Relaxed structures: Pnma BaCu2Se2(001) on P-4m2 HgCdTe2(112) [zincblende (110)]

3 cells of BaCu2Se2(001) on 2 of HgCdTe2(112), with [100] along [11-1]; the film is strained by +4.1% and −2.8% in the plane and −0.2% along its normal. The learned potential PET-MAD placed the film on the substrate, for up to three pairs of terminations. DFT then relaxed up to 6 Å on each side of the interface, with the rest of the substrate held and the rest of the film rigid, and the same atoms of each slab alone.

The interface (30 Ba, 20 Cd, 60 Cu, 20 Hg, 60 Se and 40 Te atoms), relaxed in r2SCAN+rVV10:
230
Lattice="0 9.2441 0 -13.0359 0 0 0 0 64" pbc="T T F"
Te -8.312 2.278 7.211
Te -1.794 2.278 7.211
Te -8.264 6.883 7.166
Te -1.746 6.883 7.166
Cd -6.957 4.57 8.011
Cd -0.439 4.57 8.011
Hg -6.967 9.223 7.985
Hg -0.449 9.223 7.985
Hg -9.629 6.884 9.606
Hg -3.111 6.884 9.606
Cd -9.721 2.249 9.65
Cd -3.203 2.249 9.65
Te -11.333 4.575 9.764
Te -4.815 4.575 9.764
Te -11.357 9.176 9.761
Te -4.839 9.176 9.761
Te -8.147 2.227 12.028
Te -1.629 2.227 12.028
Hg -6.518 4.543 12.033
Hg 0 4.543 12.033
Te -8.147 6.859 12.038
Te -1.629 6.859 12.038
Cd -6.518 9.165 12.033
Cd 0 9.165 12.033
Hg -9.777 2.245 14.344
Hg -3.259 2.245 14.344
Te -11.406 4.561 14.349
Te -4.888 4.561 14.349
Cd -9.777 6.867 14.344
Cd -3.259 6.867 14.344
Te -11.406 9.173 14.339
Te -4.888 9.173 14.339
Te -8.147 6.875 16.65
Te -1.629 6.875 16.65
Te -8.147 2.263 16.66
Te -1.629 2.263 16.66
Cd -6.518 4.569 16.655
Cd 0 4.569 16.655
Hg -6.518 9.191 16.655
Hg 0 9.191 16.655
Cd -9.777 2.272 18.966
Cd -3.259 2.272 18.966
Te -11.406 4.578 18.961
Te -4.888 4.578 18.961
Hg -9.777 6.894 18.966
Hg -3.259 6.894 18.966
Te -11.406 9.21 18.971
Te -4.888 9.21 18.971
Te -8.147 2.28 21.272
Te -1.629 2.28 21.272
Hg -6.518 4.596 21.277
Hg 0 4.596 21.277
Te -8.147 6.912 21.282
Te -1.629 6.912 21.282
Cd -6.518 9.218 21.277
Cd 0 9.218 21.277
Hg -9.777 2.298 23.588
Hg -3.259 2.298 23.588
Te -11.406 4.614 23.593
Te -4.888 4.614 23.593
Cd -9.777 6.92 23.588
Cd -3.259 6.92 23.588
Te -11.406 9.226 23.583
Te -4.888 9.226 23.583
Te -1.377 7.025 25.707
Cd -0.169 4.451 25.775
Te -8.034 6.938 25.776
Hg -6.537 0.169 25.884
Cd -6.59 4.5 25.861
Te -1.754 2.164 26.041
Hg -12.743 0.228 26.058
Te -8.322 2.312 26.056
Hg -3.515 7.383 27.314
Hg -10.229 6.972 27.425
Te -4.66 4.812 27.863
Te -11.585 4.608 28.069
Cd -3.659 2.211 28.233
Te -5.241 9.14 28.401
Te -11.496 9.138 28.55
Cd -9.907 2.255 28.561
Se -8.211 2.508 30.699
Se -3.743 2.469 30.933
Ba -1.548 4.848 30.868
Se -12.492 2.46 30.952
Ba -5.978 4.948 30.977
Ba -10.332 4.995 31.14
Ba -5.989 0.461 32.291
Se -3.713 7.08 32.338
Ba -10.405 0.45 32.358
Ba -1.632 0.468 32.39
Se -8.052 7.115 32.358
Se -12.486 7.067 32.451
Cu -8.243 3.031 33.112
Cu -12.535 3.071 33.233
Cu -3.82 3.102 33.264
Se -6.052 3.986 33.924
Se -1.67 4.054 33.95
Cu -1.92 6.507 33.929
Se -10.36 4.016 34.032
Cu -6.301 6.469 33.976
Cu -10.737 6.48 34.065
Cu -8.433 7.846 34.621
Cu -4.073 7.828 34.605
Se -8.186 1.083 34.744
Cu -12.817 7.872 34.688
Se -12.533 1.082 34.829
Se -3.852 1.066 34.781
Cu -10.345 1.931 35.588
Cu -6.02 1.941 35.57
Cu -1.686 1.96 35.566
Ba -8.195 4.732 36.247
Ba -3.865 4.743 36.23
Se -10.297 7.4 36.198
Se -5.972 7.377 36.164
Se -1.664 7.379 36.184
Ba -12.576 4.73 36.255
Ba -12.506 0.088 37.849
Ba -8.16 0.088 37.849
Ba -3.815 0.088 37.849
Se -10.333 2.715 37.913
Se -5.988 2.715 37.913
Se -1.642 2.715 37.913
Cu -10.333 6.596 38.505
Cu -5.988 6.596 38.505
Cu -1.642 6.596 38.505
Cu -12.506 3.219 39.258
Cu -8.161 3.219 39.258
Cu -3.816 3.219 39.258
Se -12.506 5.688 39.266
Se -8.161 5.688 39.266
Se -3.815 5.688 39.266
Cu -10.334 1.789 40.178
Cu -5.989 1.789 40.178
Cu -1.644 1.789 40.178
Se -10.333 8.562 40.171
Se -5.988 8.562 40.171
Se -1.642 8.562 40.171
Cu -12.506 7.654 40.931
Cu -8.161 7.654 40.931
Cu -3.815 7.654 40.931
Se -12.506 2.292 41.524
Se -8.161 2.292 41.524
Se -3.815 2.292 41.524
Ba -10.333 4.918 41.588
Ba -5.988 4.918 41.588
Ba -1.643 4.918 41.588
Ba -10.333 0.297 43.213
Ba -5.988 0.297 43.213
Ba -1.643 0.297 43.213
Se -12.505 6.913 43.277
Se -8.16 6.913 43.277
Se -3.815 6.913 43.277
Cu -12.505 3.032 43.87
Cu -8.16 3.032 43.87
Cu -3.815 3.032 43.87
Se -10.333 3.94 44.631
Se -5.988 3.94 44.631
Se -1.643 3.94 44.631
Cu -10.334 6.411 44.623
Cu -5.989 6.411 44.623
Cu -1.643 6.411 44.623
Se -12.506 1.065 45.536
Se -8.16 1.065 45.536
Se -3.815 1.065 45.536
Cu -12.506 7.841 45.542
Cu -8.161 7.841 45.542
Cu -3.815 7.841 45.542
Cu -10.333 1.974 46.296
Cu -5.988 1.974 46.296
Cu -1.642 1.974 46.296
Se -10.333 7.336 46.889
Se -5.988 7.336 46.889
Se -1.643 7.336 46.889
Ba -12.506 4.71 46.953
Ba -8.16 4.71 46.953
Ba -3.815 4.71 46.953
Ba -12.506 0.088 48.578
Ba -8.16 0.088 48.578
Ba -3.815 0.088 48.578
Se -10.333 2.715 48.642
Se -5.988 2.715 48.642
Se -1.642 2.715 48.642
Cu -10.333 6.596 49.234
Cu -5.988 6.596 49.234
Cu -1.642 6.596 49.234
Cu -12.506 3.219 49.988
Cu -8.161 3.219 49.988
Cu -3.816 3.219 49.988
Se -12.506 5.688 49.995
Se -8.161 5.688 49.995
Se -3.815 5.688 49.995
Cu -10.334 1.789 50.908
Cu -5.989 1.789 50.908
Cu -1.644 1.789 50.908
Se -10.333 8.562 50.901
Se -5.988 8.562 50.901
Se -1.642 8.562 50.901
Cu -12.506 7.654 51.661
Cu -8.161 7.654 51.661
Cu -3.815 7.654 51.661
Ba -10.335 4.868 52.225
Ba -5.989 4.868 52.225
Ba -1.644 4.868 52.225
Se -12.507 2.318 52.259
Se -8.162 2.318 52.259
Se -3.817 2.318 52.259
Ba -10.338 0.456 53.927
Ba -5.993 0.456 53.927
Ba -1.647 0.456 53.927
Se -12.495 6.847 53.983
Se -8.15 6.847 53.983
Se -3.805 6.847 53.983
Cu -12.514 3.378 54.513
Cu -8.169 3.378 54.513
Cu -3.824 3.378 54.513
Cu -10.317 6.284 55.014
Cu -5.971 6.284 55.014
Cu -1.626 6.284 55.014
Se -10.339 3.888 55.407
Se -5.994 3.888 55.407
Se -1.649 3.888 55.407
Cu -12.512 8.124 55.835
Cu -8.166 8.124 55.835
Cu -3.821 8.124 55.835
Cu -10.306 1.835 56.695
Cu -5.961 1.835 56.695
Cu -1.616 1.835 56.695
Se -12.484 0.861 56.859
Se -8.139 0.861 56.859
Se -3.793 0.861 56.859

The strained slab of Pnma BaCu2Se2(001) alone (30 Ba, 60 Cu and 60 Se atoms), relaxed in r2SCAN+rVV10:
150
Lattice="0 9.2441 0 -13.0359 0 0 0 0 40.32" pbc="T T F"
Se -12.561 2.459 7.148
Se -8.217 2.46 7.147
Se -3.871 2.459 7.147
Ba -10.389 4.763 7.358
Ba -6.044 4.762 7.357
Ba -1.697 4.762 7.357
Ba -10.389 0.484 8.702
Ba -6.044 0.485 8.702
Ba -1.698 0.485 8.703
Se -12.56 7.04 8.719
Se -8.214 7.04 8.719
Se -3.87 7.04 8.72
Cu -12.558 3.041 9.474
Cu -8.216 3.042 9.474
Cu -3.87 3.042 9.473
Cu -10.4 6.519 10.176
Cu -6.04 6.519 10.175
Cu -1.714 6.518 10.176
Se -10.389 4.019 10.296
Se -6.043 4.019 10.295
Se -1.698 4.018 10.295
Cu -12.57 7.843 11.02
Cu -8.219 7.843 11.018
Cu -3.878 7.845 11.022
Se -12.561 1.089 11.099
Se -8.216 1.089 11.099
Se -3.871 1.089 11.099
Cu -10.389 1.939 11.897
Cu -6.044 1.94 11.897
Cu -1.697 1.945 11.894
Se -10.388 7.398 12.449
Se -6.044 7.397 12.449
Se -1.697 7.397 12.45
Ba -12.562 4.761 12.532
Ba -8.217 4.761 12.531
Ba -3.872 4.759 12.533
Ba -12.562 0.114 14.143
Ba -8.217 0.114 14.143
Ba -3.872 0.114 14.143
Se -10.389 2.74 14.207
Se -6.044 2.74 14.207
Se -1.699 2.74 14.207
Cu -10.389 6.621 14.799
Cu -6.044 6.621 14.799
Cu -1.699 6.621 14.799
Cu -12.563 3.245 15.553
Cu -8.217 3.245 15.553
Cu -3.872 3.245 15.553
Se -12.562 5.713 15.56
Se -8.217 5.713 15.56
Se -3.872 5.713 15.56
Cu -10.391 1.814 16.473
Cu -6.045 1.814 16.473
Cu -1.7 1.814 16.473
Se -10.389 8.588 16.466
Se -6.044 8.588 16.466
Se -1.699 8.588 16.466
Cu -12.562 7.679 17.226
Cu -8.217 7.679 17.226
Cu -3.872 7.679 17.226
Se -12.562 2.317 17.819
Se -8.217 2.317 17.819
Se -3.872 2.317 17.819
Ba -10.39 4.944 17.883
Ba -6.044 4.944 17.883
Ba -1.699 4.944 17.883
Ba -10.39 0.323 19.508
Ba -6.044 0.323 19.508
Ba -1.699 0.323 19.508
Se -12.562 6.939 19.572
Se -8.217 6.939 19.572
Se -3.871 6.939 19.572
Cu -12.562 3.057 20.165
Cu -8.217 3.057 20.165
Cu -3.871 3.057 20.165
Se -10.39 3.966 20.926
Se -6.044 3.966 20.926
Se -1.699 3.966 20.926
Cu -10.39 6.436 20.917
Cu -6.045 6.436 20.917
Cu -1.7 6.436 20.917
Se -12.562 1.091 21.831
Se -8.217 1.091 21.831
Se -3.872 1.091 21.831
Cu -12.562 7.867 21.837
Cu -8.217 7.867 21.837
Cu -3.872 7.867 21.837
Cu -10.389 2 22.591
Cu -6.044 2 22.591
Cu -1.699 2 22.591
Ba -12.562 4.736 23.248
Ba -8.217 4.736 23.248
Ba -3.872 4.736 23.248
Se -10.39 7.362 23.184
Se -6.044 7.362 23.184
Se -1.699 7.362 23.184
Ba -12.562 0.114 24.873
Ba -8.217 0.114 24.873
Ba -3.872 0.114 24.873
Se -10.389 2.74 24.937
Se -6.044 2.74 24.937
Se -1.699 2.74 24.937
Cu -10.389 6.621 25.529
Cu -6.044 6.621 25.529
Cu -1.699 6.621 25.529
Cu -12.563 3.245 26.283
Cu -8.217 3.245 26.283
Cu -3.872 3.245 26.283
Se -12.562 5.713 26.29
Se -8.217 5.713 26.29
Se -3.872 5.713 26.29
Cu -10.391 1.814 27.202
Cu -6.045 1.814 27.202
Cu -1.7 1.814 27.202
Se -10.389 8.588 27.195
Se -6.044 8.588 27.195
Se -1.699 8.588 27.195
Cu -12.562 7.679 27.955
Cu -8.217 7.679 27.955
Cu -3.872 7.679 27.955
Ba -10.391 4.894 28.52
Ba -6.046 4.894 28.52
Ba -1.7 4.894 28.52
Se -12.564 2.343 28.554
Se -8.219 2.343 28.554
Se -3.873 2.343 28.554
Ba -10.394 0.482 30.222
Ba -6.049 0.482 30.222
Ba -1.704 0.482 30.222
Se -12.552 6.873 30.278
Se -8.207 6.873 30.278
Se -3.861 6.873 30.278
Cu -12.571 3.403 30.808
Cu -8.225 3.403 30.808
Cu -3.88 3.403 30.808
Cu -10.373 6.31 31.309
Cu -6.028 6.31 31.309
Cu -1.682 6.31 31.309
Se -10.396 3.913 31.702
Se -6.05 3.913 31.702
Se -1.705 3.913 31.702
Cu -12.568 8.15 32.13
Cu -8.223 8.15 32.13
Cu -3.877 8.15 32.13
Cu -10.363 1.86 32.989
Cu -6.018 1.86 32.989
Cu -1.672 1.86 32.989
Se -12.54 0.887 33.154
Se -8.195 0.887 33.154
Se -3.85 0.887 33.154
